Relaxed crystal structures

MgFe6Ge6 (P6/mmm), relaxed in PBE:
{"group": "P6/mmm", "cell": {"a": 5.032, "c": 8.048}, "sites": [["Mg", "1a", 0, 0, 0], ["Fe", "6i", 0.5, 0, 0.2493], ["Ge", "2c", "1/3", "2/3", 0], ["Ge", "2d", "1/3", "2/3", 0.5], ["Ge", "2e", 0, 0, 0.3399]]}

FeGe (C2/m), relaxed in PBE:
{"group": "C2/m", "cell": {"a": 11.929, "b": 3.904, "c": 4.891, "beta": 103.39}, "sites": [["Fe", "2a", 0, 0, 0], ["Fe", "2c", 0, 0, 0.5], ["Fe", "4i", 0.206, 0, 0.3642], ["Ge", "4i", 0.1824, 0, 0.8456], ["Ge", "4i", 0.4304, 0, 0.7032]]}

Mg3FeGe2 (Cmmm), relaxed in PBE:
{"group": "Cmmm", "cell": {"a": 8.71, "b": 8.905, "c": 6.245}, "sites": [["Mg", "4k", 0, 0, 0.2475], ["Mg", "8m", 0.25, 0.25, 0.2474], ["Fe", "4l", 0, 0.5, 0.2821], ["Ge", "4g", 0.281, 0, 0], ["Ge", "4j", 0, 0.2599, 0.5]]}

MgFeGe (Pnma), relaxed in PBE:
{"group": "Pnma", "cell": {"a": 6.679, "b": 3.927, "c": 7.168}, "sites": [["Mg", "4c", 0.0125, 0.25, 0.6717], ["Fe", "4c", 0.127, 0.25, 0.0415], ["Ge", "4c", 0.777, 0.25, 0.1396]]}

MgFe4Ge2 (P42/mnm), relaxed in PBE:
{"group": "P4_2/mnm", "cell": {"a": 6.946, "c": 4.002}, "sites": [["Mg", "2b", 0, 0, 0.5], ["Fe", "8i", 0.1055, 0.3632, 0], ["Ge", "4g", 0.2143, 0.7857, 0]]}

MgFe6Ge4 (R-3m), relaxed in PBE:
{"group": "R-3m", "cell": {"a": 5.032, "c": 19.938}, "sites": [["Mg", "3a", 0, 0, 0], ["Fe", "18h", 0.4959, 0.5041, 0.1018], ["Ge", "6c", 0, 0, 0.132], ["Ge", "6c", 0, 0, 0.3321]]}

Fe3Ge2 (R-3m), relaxed in PBE:
{"group": "R-3m", "cell": {"a": 5.007, "c": 18.711}, "sites": [["Fe", "18h", 0.4966, 0.5034, 0.1078], ["Ge", "6c", 0, 0, 0.1144], ["Ge", "6c", 0, 0, 0.3322]]}

MgFe3Ge2 (P6/mmm), relaxed in PBE:
{"group": "P6/mmm", "cell": {"a": 5.102, "c": 3.882}, "sites": [["Mg", "1a", 0, 0, 0], ["Ge", "2c", "1/3", "2/3", 0], ["Fe", "3g", 0.5, 0, 0.5]]}

Mg4Fe7Ge6 (Im-3m), relaxed in PBE:
{"group": "Im-3m", "cell": {"a": 7.912}, "sites": [["Mg", "8c", 0.25, 0.25, 0.25], ["Fe", "2a", 0, 0, 0], ["Fe", "12d", 0.25, 0, 0.5], ["Ge", "12e", 0.3092, 0, 0]]}
